Relaxed structures from a DFT study of these cases:
- the reaction Hf(NMe2)4 → Hf(NMe2)3* + NMe2* (Hf(NMe2)4 = tetrakis(dimethylamido)hafnium) at a full inhibitor layer of aniline (bound by aniline + OH* → C6H6N* + H2O; 4.2 per nm²), less one molecule per cell, on Cu2O(100) with 5.6 bridging OH per nm² (a model of copper's native oxide)
- the reaction O-H* + Hf(NMe2)4 → O-Hf(NMe2)3* + HNMe2 (Hf(NMe2)4 = tetrakis(dimethylamido)hafnium) at a full inhibitor layer of aniline (bound by aniline + OH* → C6H6N* + H2O; 4.2 per nm²), less one molecule per cell, on Cu2O(100) with 5.6 bridging OH per nm² (a model of copper's native oxide)
- tetrakis(dimethylamido)hafnium adsorbed on a full inhibitor layer of aniline (bound by aniline + OH* → C6H6N* + H2O; 4.2 per nm²), less one molecule per cell, on Cu2O(100) with 5.6 bridging OH per nm² (a model of copper's native oxide)
- the reaction [C6H6N]* + Hf(NMe2)4 → NMe2* + [C6H6N]Hf(NMe2)3 (Hf(NMe2)4 = tetrakis(dimethylamido)hafnium) at a full inhibitor layer of aniline (bound by aniline + OH* → C6H6N* + H2O; 4.2 per nm²), less one molecule per cell, on Cu2O(100) with 5.6 bridging OH per nm² (a model of copper's native oxide)
- the reaction [C6H6N]* + Hf(NMe2)4 → NMe2* + [C6H6N]Hf(NMe2)3 (Hf(NMe2)4 = tetrakis(dimethylamido)hafnium) at a full inhibitor layer of aniline (bound by aniline + OH* → C6H6N* + H2O; 4.2 per nm²) on Cu2O(100) with 5.6 bridging OH per nm² (a model of copper's native oxide)
- tetrakis(dimethylamido)hafnium adsorbed on a full inhibitor layer of aniline (bound by aniline + OH* → C6H6N* + H2O; 4.2 per nm²) on Cu2O(100) with 5.6 bridging OH per nm² (a model of copper's native oxide)
- the reaction O-H* + Hf(NMe2)4 → O-Hf(NMe2)3* + HNMe2 (Hf(NMe2)4 = tetrakis(dimethylamido)hafnium) at a full inhibitor layer of aniline (bound by aniline + OH* → C6H6N* + H2O; 4.2 per nm²) on Cu2O(100) with 5.6 bridging OH per nm² (a model of copper's native oxide)
- the reaction Hf(NMe2)4 → Hf(NMe2)3* + NMe2* (Hf(NMe2)4 = tetrakis(dimethylamido)hafnium) at a full inhibitor layer of aniline (bound by aniline + OH* → C6H6N* + H2O; 4.2 per nm²) on Cu2O(100) with 5.6 bridging OH per nm² (a model of copper's native oxide)

They can include metastable forms and reference structures, such as a clean host or a free molecule. Learned potentials proposed many of the starting structures, and made any amorphous part.

A slab (C44Cu64H70HfN10O34), relaxed in r2SCAN+rVV10 with the first 56 atoms held:
223
Lattice="11.9648 0 0 0 11.9648 0 0 0 32.5" pbc="T T F"
H 2.984 0.804 6.008
H 8.967 0.816 6.012
H 5.975 3.802 6.002
H 11.955 3.81 6.005
H 2.991 6.791 6.003
H 8.97 6.787 6
H 5.982 9.79 6.003
H 11.963 9.783 6.015
O 5.976 2.989 6.521
O 11.957 2.994 6.521
O 2.989 5.976 6.522
O 8.971 5.975 6.521
O 5.98 8.975 6.521
O 11.962 8.967 6.53
O 2.984 11.954 6.526
O 8.966 11.963 6.525
Cu 1.565 0.014 7.71
Cu 4.402 0.014 7.711
Cu 7.549 0.019 7.711
Cu 10.384 0.017 7.71
Cu 1.411 3.013 7.706
Cu 4.558 3.011 7.706
Cu 7.394 3.013 7.707
Cu 10.54 3.014 7.707
Cu 1.57 6.001 7.707
Cu 4.406 5.999 7.708
Cu 7.552 5.999 7.706
Cu 10.388 6.001 7.708
Cu 1.416 8.988 7.714
Cu 4.563 8.997 7.707
Cu 7.397 8.995 7.708
Cu 10.542 8.988 7.713
O 5.975 0.001 8.656
O 2.984 2.989 8.651
O 8.967 2.991 8.653
O 5.98 5.982 8.652
O 11.962 5.983 8.652
O 2.992 8.972 8.655
O 8.968 8.971 8.656
O 11.957 11.963 8.655
Cu 2.983 1.487 9.713
Cu 5.978 1.505 9.71
Cu 8.969 1.488 9.714
Cu 11.959 1.503 9.708
Cu 2.985 4.491 9.708
Cu 5.98 4.481 9.716
Cu 8.97 4.493 9.71
Cu 11.96 4.482 9.714
Cu 2.989 7.469 9.715
Cu 5.978 7.486 9.708
Cu 8.969 7.469 9.718
Cu 11.961 7.485 9.71
Cu 2.986 10.476 9.71
Cu 5.977 10.463 9.717
Cu 8.969 10.476 9.71
Cu 11.958 10.46 9.715
O 0.018 2.994 10.79
O 6.019 2.995 10.792
O 2.997 5.975 10.804
O 8.974 5.976 10.807
O 0.007 8.972 10.786
O 5.99 8.973 10.785
O 2.954 11.957 10.779
O 8.951 11.957 10.78
Cu 1.461 0.07 11.845
Cu 4.454 0.07 11.832
Cu 7.45 0.071 11.835
Cu 1.534 3.019 11.834
Cu 1.517 8.914 11.839
Cu 7.494 8.92 11.844
Cu 10.438 0.071 11.853
Cu 4.53 3.019 11.865
Cu 7.524 3.025 11.85
Cu 10.502 3.017 11.877
Cu 4.515 5.949 11.864
Cu 10.489 5.945 11.868
Cu 1.515 5.965 11.911
Cu 7.497 5.97 11.921
Cu 4.504 8.926 11.87
Cu 10.489 8.927 11.876
O 5.947 0.195 12.883
O 11.93 0.184 12.906
O 3.025 2.99 12.912
O 9.007 2.994 12.939
O 2.999 8.816 12.922
O 8.981 8.824 12.923
O 0.002 5.971 12.976
O 5.986 5.989 12.985
Cu 0.144 10.472 13.668
Cu 6.076 10.488 13.667
Cu 3.011 1.345 13.765
Cu 8.936 1.335 13.766
Cu 0.038 7.626 13.843
Cu 3.102 10.444 13.784
Cu 9.047 10.445 13.794
Cu 0.321 1.691 13.918
Cu 6.246 1.698 13.921
Cu 0.239 4.403 13.948
Cu 3.129 4.55 13.9
Cu 9.077 4.568 13.913
Cu 3.213 7.232 13.872
Cu 9.19 7.248 13.883
Cu 5.993 7.648 13.85
Cu 6.187 4.415 13.959
O 3.03 11.877 14.944
N 0.388 9.102 14.953
N 6.305 9.131 14.966
O 8.932 11.872 14.955
N 0.607 3.041 15.208
N 6.537 3.042 15.215
N 3.509 5.881 15.169
N 9.467 5.9 15.184
H 1.387 9.138 15.166
H 7.302 9.186 15.188
H 4.515 5.772 15.318
H 10.47 5.768 15.332
H 7.534 3.144 15.414
H 1.596 3.154 15.433
H 10.075 2.215 15.451
H 3.789 11.877 15.546
H 4.046 2.194 15.576
H 9.676 11.881 15.575
H 1.007 6.673 15.705
H 6.996 6.786 15.732
H 3.985 8.187 15.896
H 10.011 8.22 15.895
C 5.57 9.608 16.091
C 11.631 9.607 16.072
C 10.53 2.459 16.41
C 11.844 2.932 16.419
C 2.893 5.962 16.444
C 10.392 9.08 16.436
C 4.544 2.455 16.509
C 5.851 2.942 16.453
C 8.853 5.992 16.459
C 4.349 9.041 16.455
H 1.139 11.115 16.516
H 7.002 11.151 16.549
C 1.584 6.426 16.593
C 7.563 6.504 16.616
C 0.179 10.692 16.801
C 6.058 10.693 16.836
H 8.827 1.854 17.55
H 10.559 5.203 17.501
H 4.631 5.26 17.495
C 3.622 9.541 17.531
C 9.663 9.634 17.483
C 9.83 2.264 17.588
C 0.461 3.257 17.649
H 7.476 3.721 17.631
C 3.623 5.648 17.593
C 9.568 5.63 17.604
H 2.902 1.844 17.732
C 3.902 2.264 17.722
C 6.48 3.292 17.652
H 1.465 3.668 17.677
H 2.682 9.07 17.8
H 8.707 9.195 17.751
C 11.41 11.241 17.842
C 1.041 6.627 17.854
C 7.026 6.706 17.881
H 0.037 7.025 17.942
C 5.327 11.19 17.906
H 6.037 7.142 17.973
C 10.16 10.727 18.185
C 4.103 10.623 18.258
H 11.811 0.131 18.377
H 5.71 0.074 18.46
C 10.418 2.57 18.811
C 11.714 3.073 18.83
C 4.544 2.582 18.915
C 5.831 3.107 18.867
C 3.072 5.837 18.853
C 9.02 5.813 18.867
C 1.783 6.34 18.995
C 7.752 6.366 19.017
H 9.594 11.157 19.003
H 3.534 11.021 19.091
H 7.461 10.157 19.518
H 10.783 8.135 19.58
H 9.867 2.424 19.732
H 9.6 5.524 19.736
H 3.665 5.592 19.727
H 7.88 0.691 19.771
H 0.22 3.336 19.771
H 6.343 3.383 19.783
H 0.809 9.614 19.774
H 4.045 2.428 19.865
H 1.362 6.508 19.978
H 7.332 6.525 20.004
C 7.462 10.126 20.618
C 10.758 8.138 20.68
C 7.851 0.506 20.86
H 11.224 0.573 20.864
H 7.787 9.125 20.918
C 0.679 9.595 20.868
H 6.415 10.24 20.94
H 11.337 7.268 21.033
H 9.717 7.968 20.977
H 6.807 0.666 21.174
N 11.264 9.374 21.237
N 8.311 11.146 21.202
H 8.465 1.267 21.348
H 1.334 8.8 21.257
H 1.039 10.546 21.27
C 11.489 1.019 21.835
H 11.093 2.046 21.831
H 0.624 1.088 21.863
Hf 9.967 10.567 22.266
N 10.957 0.234 22.929
N 9.283 9.462 23.831
H 10.956 8.198 23.931
H 7.447 10.473 23.963
C 11.287 0.781 24.222
H 10.899 1.803 24.339
H 9.418 7.405 24.321
H 7.357 8.744 24.345
H 0.411 0.827 24.377
C 9.989 8.342 24.419
C 7.98 9.647 24.439
H 10.86 0.162 25.012
H 10.172 8.496 25.493
H 8.063 9.871 25.513

A slab (C44Cu64H70HfN10O34), relaxed in r2SCAN+rVV10 with the first 56 atoms held:
223
Lattice="11.9648 0 0 0 11.9648 0 0 0 32.5" pbc="T T F"
H 2.984 0.804 6.008
H 8.967 0.816 6.012
H 5.975 3.802 6.002
H 11.955 3.81 6.005
H 2.991 6.791 6.003
H 8.97 6.787 6
H 5.982 9.79 6.003
H 11.963 9.783 6.015
O 5.976 2.989 6.521
O 11.957 2.994 6.521
O 2.989 5.976 6.522
O 8.971 5.975 6.521
O 5.98 8.975 6.521
O 11.962 8.967 6.53
O 2.984 11.954 6.526
O 8.966 11.963 6.525
Cu 1.565 0.014 7.71
Cu 4.402 0.014 7.711
Cu 7.549 0.019 7.712
Cu 10.384 0.017 7.71
Cu 1.411 3.013 7.706
Cu 4.558 3.011 7.706
Cu 7.394 3.013 7.707
Cu 10.54 3.014 7.707
Cu 1.57 6.001 7.707
Cu 4.406 5.999 7.708
Cu 7.552 5.999 7.706
Cu 10.388 6.001 7.708
Cu 1.416 8.988 7.714
Cu 4.563 8.997 7.707
Cu 7.397 8.995 7.708
Cu 10.542 8.988 7.713
O 5.975 0.001 8.656
O 2.984 2.989 8.651
O 8.967 2.991 8.653
O 5.98 5.982 8.652
O 11.962 5.983 8.652
O 2.992 8.972 8.655
O 8.968 8.971 8.656
O 11.957 11.963 8.655
Cu 2.983 1.487 9.713
Cu 5.978 1.505 9.71
Cu 8.969 1.488 9.714
Cu 11.959 1.503 9.708
Cu 2.985 4.491 9.708
Cu 5.98 4.481 9.716
Cu 8.97 4.493 9.71
Cu 11.96 4.482 9.714
Cu 2.989 7.469 9.715
Cu 5.978 7.486 9.708
Cu 8.969 7.469 9.718
Cu 11.961 7.485 9.71
Cu 2.986 10.476 9.71
Cu 5.977 10.463 9.717
Cu 8.969 10.476 9.71
Cu 11.958 10.46 9.715
O 0.035 2.993 10.79
O 5.999 2.995 10.793
O 3 5.976 10.804
O 8.981 5.976 10.806
O 0.013 8.973 10.787
O 5.982 8.973 10.784
O 2.966 11.958 10.78
O 8.941 11.957 10.78
Cu 1.471 0.07 11.841
Cu 4.457 0.068 11.845
Cu 7.446 0.065 11.844
Cu 10.438 0.066 11.838
Cu 1.543 3.027 11.846
Cu 7.512 3.011 11.84
Cu 1.516 8.916 11.849
Cu 7.491 8.916 11.837
Cu 4.52 3.026 11.88
Cu 10.51 3.006 11.865
Cu 10.505 5.946 11.855
Cu 1.522 5.972 11.914
Cu 4.513 5.951 11.869
Cu 7.499 5.965 11.914
Cu 4.503 8.925 11.88
Cu 10.488 8.929 11.867
O 5.948 0.176 12.9
O 11.933 0.185 12.888
O 3.024 3.015 12.94
O 9.005 2.965 12.913
O 2.999 8.82 12.933
O 8.978 8.823 12.913
O 0.011 5.986 12.976
O 5.989 5.98 12.98
Cu 0.106 10.485 13.679
Cu 6.107 10.461 13.663
Cu 8.971 1.328 13.777
Cu 3.001 1.358 13.77
Cu 9.211 7.236 13.849
Cu 0.015 7.644 13.842
Cu 3.089 10.445 13.796
Cu 9.068 10.445 13.784
Cu 0.289 1.69 13.912
Cu 6.253 1.683 13.926
Cu 0.216 4.407 13.942
Cu 6.191 4.403 13.947
Cu 9.126 4.53 13.886
Cu 3.118 4.578 13.93
Cu 3.224 7.248 13.896
Cu 6.007 7.635 13.85
O 2.999 11.885 14.943
N 0.336 9.119 14.966
N 6.353 9.107 14.968
O 8.983 11.865 14.962
N 9.517 5.876 15.133
N 0.584 3.038 15.197
N 6.545 3.035 15.207
N 3.505 5.906 15.205
H 1.334 9.162 15.182
H 7.352 9.153 15.177
H 10.522 5.764 15.279
H 1.581 3.149 15.389
H 7.542 3.138 15.407
H 4.508 5.781 15.359
H 10.075 2.149 15.577
H 4.038 2.236 15.563
H 3.743 11.888 15.563
H 9.744 11.861 15.561
H 1.007 6.73 15.722
H 7.042 6.728 15.678
H 4.028 8.217 15.942
H 9.945 8.227 15.865
C 5.632 9.626 16.081
C 11.579 9.588 16.102
C 11.871 2.938 16.438
C 5.855 2.954 16.443
C 8.902 5.948 16.409
C 10.337 9.053 16.448
C 10.572 2.427 16.505
C 4.536 2.497 16.497
C 2.885 6.014 16.476
C 4.401 9.092 16.463
H 7.09 11.159 16.488
C 7.608 6.448 16.563
C 1.581 6.495 16.616
H 1.094 11.07 16.599
C 6.135 10.732 16.784
C 0.138 10.634 16.877
H 10.614 5.172 17.451
H 4.608 5.297 17.545
C 9.629 9.546 17.538
C 3.668 9.659 17.501
C 0.533 3.318 17.629
C 6.488 3.297 17.643
H 7.497 3.694 17.623
H 1.52 3.766 17.598
C 9.617 5.586 17.552
C 3.606 5.705 17.633
H 8.942 1.815 17.744
H 2.878 1.93 17.718
C 9.937 2.247 17.723
C 3.885 2.331 17.708
C 7.069 6.648 17.826
H 8.675 9.098 17.8
H 2.718 9.216 17.784
C 5.396 11.3 17.81
C 1.035 6.721 17.873
H 6.08 7.084 17.914
H 0.033 7.129 17.951
C 11.389 11.125 17.962
C 4.152 10.778 18.167
H 5.784 0.211 18.319
C 10.146 10.59 18.296
H 11.799 11.95 18.535
C 11.854 3.143 18.849
C 9.063 5.762 18.812
C 10.576 2.599 18.908
C 4.525 2.654 18.901
C 5.824 3.147 18.855
C 3.052 5.917 18.889
C 7.796 6.313 18.964
C 1.77 6.441 19.021
H 3.576 11.233 18.965
H 9.593 10.966 19.148
H 7.615 0.988 19.748
H 9.644 5.471 19.681
H 4.015 2.528 19.849
H 6.336 3.425 19.77
H 0.396 3.45 19.757
H 3.638 5.673 19.768
H 10.078 2.467 19.86
H 5.822 9.417 19.912
H 7.387 6.494 19.951
H 1.348 6.626 20.001
H 5.452 7.693 19.983
H 10.848 8.538 20.171
H 5.328 0.266 20.618
C 5.52 8.611 20.584
H 9.03 0.535 20.713
C 7.974 0.805 20.772
H 9.503 7.58 20.791
H 4.497 8.829 20.935
C 10.273 8.294 21.077
H 11.222 10.814 21.141
H 7.902 1.764 21.312
N 7.223 11.73 21.432
C 5.822 0.104 21.586
N 6.453 8.464 21.685
N 9.671 9.469 21.66
H 10.964 7.805 21.784
H 6.119 6.394 21.971
C 10.665 10.46 22.023
H 5.28 11.261 22.095
H 5.686 1.019 22.185
Hf 7.773 9.937 22.209
C 6.097 7.345 22.529
H 10.196 11.335 22.494
H 11.399 10.063 22.741
H 5.081 7.448 22.942
H 6.787 7.251 23.372
N 7.779 10.095 24.244
H 8.978 8.375 24.407
H 6.655 11.854 24.448
C 8.472 9.108 25.044
C 7.163 11.11 25.066
H 7.784 8.556 25.704
H 9.239 9.566 25.687
H 7.906 11.641 25.682
H 6.421 10.682 25.758

A slab (C44Cu64H70HfN10O34), relaxed in r2SCAN+rVV10 with the first 56 atoms held:
223
Lattice="11.9648 0 0 0 11.9648 0 0 0 32.5" pbc="T T F"
H 2.984 0.804 6.008
H 8.967 0.816 6.012
H 5.975 3.802 6.002
H 11.955 3.81 6.005
H 2.991 6.791 6.003
H 8.97 6.787 6
H 5.982 9.79 6.003
H 11.963 9.783 6.015
O 5.976 2.989 6.521
O 11.957 2.994 6.521
O 2.989 5.976 6.522
O 8.971 5.975 6.521
O 5.98 8.975 6.521
O 11.962 8.967 6.53
O 2.984 11.954 6.526
O 8.966 11.963 6.525
Cu 1.565 0.014 7.71
Cu 4.402 0.014 7.711
Cu 7.549 0.019 7.711
Cu 10.384 0.017 7.71
Cu 1.411 3.013 7.706
Cu 4.558 3.011 7.706
Cu 7.394 3.013 7.707
Cu 10.54 3.014 7.707
Cu 1.57 6.001 7.707
Cu 4.406 5.999 7.708
Cu 7.552 5.999 7.706
Cu 10.388 6.001 7.708
Cu 1.416 8.988 7.714
Cu 4.563 8.997 7.707
Cu 7.397 8.995 7.708
Cu 10.542 8.988 7.713
O 5.975 0.001 8.656
O 2.984 2.989 8.651
O 8.967 2.991 8.653
O 5.98 5.982 8.652
O 11.962 5.983 8.652
O 2.992 8.972 8.655
O 8.968 8.971 8.656
O 11.957 11.963 8.655
Cu 2.983 1.487 9.713
Cu 5.978 1.505 9.71
Cu 8.969 1.488 9.714
Cu 11.959 1.503 9.708
Cu 2.985 4.491 9.708
Cu 5.98 4.481 9.716
Cu 8.97 4.493 9.71
Cu 11.96 4.482 9.714
Cu 2.989 7.469 9.715
Cu 5.978 7.486 9.708
Cu 8.969 7.469 9.718
Cu 11.961 7.485 9.71
Cu 2.986 10.476 9.71
Cu 5.977 10.463 9.717
Cu 8.969 10.476 9.71
Cu 11.958 10.46 9.715
O 0.012 2.994 10.79
O 6.015 2.995 10.793
O 2.998 5.975 10.804
O 8.971 5.976 10.807
O 0.005 8.972 10.786
O 6 8.973 10.784
O 2.958 11.958 10.778
O 8.956 11.958 10.78
Cu 1.465 0.065 11.844
Cu 4.46 0.073 11.829
Cu 7.455 0.074 11.834
Cu 1.528 3.016 11.834
Cu 1.517 8.912 11.834
Cu 7.503 8.914 11.846
Cu 10.442 0.068 11.853
Cu 4.526 3.015 11.867
Cu 7.52 3.03 11.852
Cu 10.498 3.018 11.881
Cu 4.515 5.945 11.865
Cu 10.484 5.941 11.87
Cu 1.513 5.962 11.909
Cu 7.495 5.969 11.923
Cu 4.511 8.924 11.866
Cu 10.49 8.925 11.881
O 5.952 0.196 12.88
O 11.935 0.172 12.906
O 3.019 2.985 12.911
O 9.002 3.005 12.942
O 3.004 8.818 12.912
O 8.985 8.822 12.931
O 0.001 5.965 12.974
O 5.985 5.985 12.989
Cu 0.157 10.457 13.661
Cu 6.085 10.489 13.662
Cu 3.013 1.341 13.765
Cu 8.941 1.343 13.765
Cu 0.045 7.613 13.849
Cu 6.001 7.644 13.849
Cu 3.103 10.444 13.777
Cu 9.053 10.447 13.795
Cu 0.316 1.683 13.917
Cu 6.25 1.697 13.922
Cu 0.242 4.398 13.946
Cu 3.121 4.545 13.898
Cu 9.076 4.573 13.926
Cu 3.209 7.237 13.867
Cu 9.203 7.251 13.896
Cu 6.195 4.412 13.963
O 3.049 11.873 14.944
N 0.405 9.09 14.951
N 6.316 9.131 14.959
O 8.949 11.879 14.951
N 0.608 3.033 15.203
N 6.543 3.037 15.218
N 3.511 5.883 15.156
N 9.478 5.903 15.196
H 1.405 9.124 15.158
H 7.313 9.185 15.179
H 4.519 5.778 15.292
H 10.48 5.766 15.342
H 1.599 3.14 15.421
H 7.54 3.137 15.416
H 10.073 2.214 15.483
H 3.821 11.871 15.529
H 4.054 2.178 15.586
H 9.698 11.886 15.565
H 1.01 6.665 15.736
H 7.01 6.798 15.746
H 3.999 8.183 15.889
H 10.032 8.224 15.925
C 5.583 9.606 16.086
C 11.655 9.612 16.068
C 10.542 2.462 16.434
C 11.857 2.931 16.422
C 2.912 5.959 16.44
C 10.418 9.092 16.448
C 4.555 2.438 16.517
C 5.86 2.931 16.458
C 8.866 6 16.472
C 4.362 9.037 16.45
H 1.169 11.124 16.476
H 7.012 11.151 16.544
C 1.604 6.415 16.612
C 7.578 6.516 16.63
C 0.21 10.708 16.775
C 6.07 10.691 16.831
H 10.572 5.208 17.513
H 4.674 5.267 17.458
C 3.638 9.531 17.53
C 9.696 9.667 17.49
H 8.853 1.87 17.603
C 9.858 2.277 17.623
C 0.493 3.259 17.642
H 7.485 3.717 17.631
C 3.665 5.646 17.575
C 9.582 5.638 17.617
H 2.919 1.822 17.745
C 3.917 2.245 17.732
C 6.491 3.283 17.656
H 1.498 3.665 17.654
H 2.7 9.057 17.801
H 8.74 9.236 17.771
C 11.449 11.277 17.81
C 1.08 6.601 17.884
C 7.042 6.719 17.895
C 5.342 11.181 17.907
H 0.074 6.99 17.99
H 6.055 7.158 17.989
C 10.199 10.771 18.168
H 11.854 0.175 18.327
C 4.121 10.61 18.261
H 5.726 0.064 18.463
C 10.462 2.59 18.836
C 11.761 3.087 18.834
C 3.133 5.823 18.845
C 4.56 2.566 18.923
C 5.845 3.095 18.873
C 9.034 5.82 18.88
C 1.842 6.31 19.011
C 7.767 6.374 19.031
H 9.64 11.221 18.981
H 3.555 11.002 19.098
H 10.783 8.149 19.537
H 7.525 10.369 19.505
H 0.849 9.612 19.647
H 9.613 5.528 19.749
H 3.744 5.579 19.708
H 9.925 2.452 19.766
H 0.282 3.355 19.767
H 6.359 3.372 19.787
H 7.936 0.834 19.919
H 4.064 2.411 19.874
H 1.434 6.464 20.001
H 7.346 6.531 20.017
C 10.812 8.158 20.636
C 7.572 10.231 20.595
C 0.756 9.597 20.744
H 11.311 0.616 20.822
H 7.927 9.212 20.78
C 7.949 0.586 20.995
H 11.401 7.286 20.965
H 9.787 7.995 20.988
H 6.537 10.29 20.967
H 1.416 8.797 21.113
H 1.139 10.546 21.128
N 11.352 9.394 21.16
N 8.426 11.209 21.238
H 6.918 0.723 21.358
H 8.58 1.32 21.504
C 11.636 1.036 21.786
H 0.771 1.082 21.759
H 11.261 2.071 21.822
Hf 10.109 10.595 22.24
N 11.144 0.239 22.891
H 11.152 8.217 23.839
N 9.472 9.476 23.817
H 7.637 10.475 24.03
C 11.559 0.749 24.175
H 0.69 0.769 24.268
H 11.202 1.777 24.336
H 9.63 7.411 24.261
C 10.201 8.348 24.36
H 7.57 8.741 24.39
C 8.192 9.646 24.474
H 11.162 0.123 24.975
H 10.416 8.482 25.43
H 8.312 9.855 25.547

A slab (C36Cu64H46N6O34), relaxed in r2SCAN+rVV10 with the first 56 atoms held:
186
Lattice="11.9648 0 0 0 11.9648 0 0 0 27.5" pbc="T T F"
H 2.984 0.804 6.008
H 8.967 0.816 6.012
H 5.975 3.802 6.002
H 11.955 3.81 6.005
H 2.991 6.791 6.003
H 8.97 6.787 6
H 5.982 9.79 6.003
H 11.963 9.783 6.015
O 5.976 2.989 6.521
O 11.957 2.994 6.521
O 2.989 5.976 6.522
O 8.971 5.975 6.521
O 5.98 8.975 6.521
O 11.962 8.967 6.53
O 2.984 11.954 6.526
O 8.966 11.963 6.525
Cu 1.565 0.014 7.71
Cu 4.402 0.014 7.711
Cu 7.549 0.019 7.711
Cu 10.384 0.017 7.71
Cu 1.411 3.013 7.706
Cu 4.558 3.011 7.706
Cu 7.394 3.013 7.707
Cu 10.54 3.014 7.707
Cu 1.57 6.001 7.706
Cu 4.406 5.999 7.708
Cu 7.552 5.999 7.706
Cu 10.388 6.001 7.708
Cu 1.416 8.988 7.714
Cu 4.563 8.997 7.706
Cu 7.397 8.995 7.708
Cu 10.542 8.988 7.713
O 5.975 0.001 8.656
O 2.984 2.989 8.651
O 8.967 2.991 8.653
O 5.98 5.982 8.652
O 11.962 5.983 8.652
O 2.992 8.972 8.655
O 8.968 8.971 8.656
O 11.957 11.963 8.655
Cu 2.983 1.487 9.713
Cu 5.978 1.505 9.71
Cu 8.969 1.488 9.714
Cu 11.959 1.503 9.708
Cu 2.985 4.491 9.708
Cu 5.98 4.481 9.716
Cu 8.97 4.493 9.71
Cu 11.96 4.482 9.714
Cu 2.989 7.469 9.715
Cu 5.978 7.486 9.708
Cu 8.969 7.469 9.718
Cu 11.961 7.485 9.71
Cu 2.986 10.476 9.71
Cu 5.977 10.463 9.717
Cu 8.969 10.476 9.71
Cu 11.958 10.46 9.715
O 0.021 2.994 10.79
O 6.004 2.995 10.794
O 2.994 5.975 10.804
O 8.976 5.976 10.807
O 0.013 8.972 10.786
O 5.994 8.973 10.784
O 2.965 11.958 10.778
O 8.95 11.958 10.778
Cu 1.472 0.069 11.841
Cu 4.461 0.069 11.835
Cu 7.456 0.069 11.839
Cu 10.445 0.068 11.837
Cu 1.53 3.022 11.843
Cu 7.514 3.021 11.846
Cu 1.522 8.914 11.84
Cu 7.503 8.914 11.839
Cu 4.518 3.018 11.874
Cu 10.501 3.017 11.874
Cu 4.509 5.944 11.866
Cu 10.492 5.945 11.867
Cu 1.514 5.967 11.914
Cu 7.495 5.967 11.917
Cu 4.51 8.924 11.871
Cu 10.492 8.924 11.872
O 5.953 0.18 12.888
O 11.936 0.181 12.891
O 3.016 2.996 12.927
O 9.001 2.995 12.929
O 3.005 8.82 12.923
O 8.986 8.821 12.922
O 0.003 5.978 12.98
O 5.984 5.977 12.98
Cu 0.13 10.477 13.671
Cu 6.112 10.477 13.668
Cu 3.008 1.349 13.774
Cu 8.991 1.347 13.775
Cu 0.037 7.632 13.847
Cu 6.019 7.631 13.846
Cu 3.106 10.446 13.786
Cu 9.088 10.446 13.785
Cu 0.283 1.684 13.918
Cu 6.265 1.683 13.918
Cu 3.117 4.557 13.918
Cu 9.1 4.556 13.919
Cu 3.22 7.244 13.881
Cu 9.201 7.245 13.881
Cu 0.217 4.406 13.952
Cu 6.199 4.404 13.953
O 3.046 11.877 14.948
O 9.028 11.876 14.949
N 0.384 9.112 14.953
N 6.367 9.113 14.95
H 7.369 9.152 15.149
N 0.584 3.032 15.2
N 6.566 3.03 15.2
N 3.511 5.894 15.177
N 9.493 5.895 15.177
H 1.386 9.151 15.152
H 4.517 5.778 15.316
H 10.499 5.78 15.316
H 1.583 3.136 15.387
H 7.565 3.132 15.388
H 3.815 11.878 15.535
H 9.798 11.876 15.536
H 4.078 2.182 15.592
H 10.062 2.181 15.594
H 1.029 6.737 15.746
H 7.01 6.737 15.745
H 4.024 8.237 15.895
H 10.003 8.239 15.893
C 5.667 9.594 16.096
C 11.648 9.592 16.098
C 5.896 2.925 16.447
C 11.88 2.927 16.447
C 4.59 2.437 16.519
C 10.575 2.437 16.52
C 2.91 5.99 16.461
C 8.892 5.99 16.46
C 4.431 9.065 16.467
C 10.411 9.065 16.467
C 1.613 6.48 16.626
C 7.595 6.479 16.626
H 1.18 11.069 16.561
H 7.162 11.074 16.555
C 0.226 10.64 16.857
C 6.209 10.643 16.852
H 4.648 5.252 17.489
H 10.63 5.253 17.489
C 0.563 3.275 17.637
C 6.543 3.272 17.637
H 1.56 3.7 17.6
H 7.541 3.696 17.601
C 3.65 5.661 17.6
C 9.631 5.661 17.6
C 3.744 9.568 17.567
C 9.723 9.568 17.566
C 3.965 2.245 17.741
C 9.951 2.245 17.743
H 2.965 1.827 17.765
H 8.951 1.826 17.768
H 2.791 9.129 17.843
H 8.769 9.13 17.84
C 1.09 6.69 17.895
C 7.071 6.688 17.895
C 5.519 11.142 17.948
H 0.095 7.109 17.996
H 6.075 7.107 17.995
C 11.501 11.139 17.952
C 4.281 10.612 18.31
C 10.261 10.61 18.311
H 5.941 0.003 18.51
H 11.923 11.963 18.515
C 4.622 2.567 18.924
C 10.607 2.568 18.926
C 5.908 3.091 18.86
C 11.893 3.093 18.861
C 3.118 5.86 18.867
C 9.099 5.859 18.867
C 1.841 6.387 19.026
C 7.822 6.385 19.026
H 3.745 11.011 19.163
H 9.725 11.009 19.164
H 3.719 5.605 19.733
H 9.7 5.604 19.733
H 0.453 3.372 19.768
H 6.432 3.369 19.768
H 4.134 2.417 19.88
H 10.121 2.417 19.882
H 1.434 6.56 20.015
H 7.415 6.558 20.015
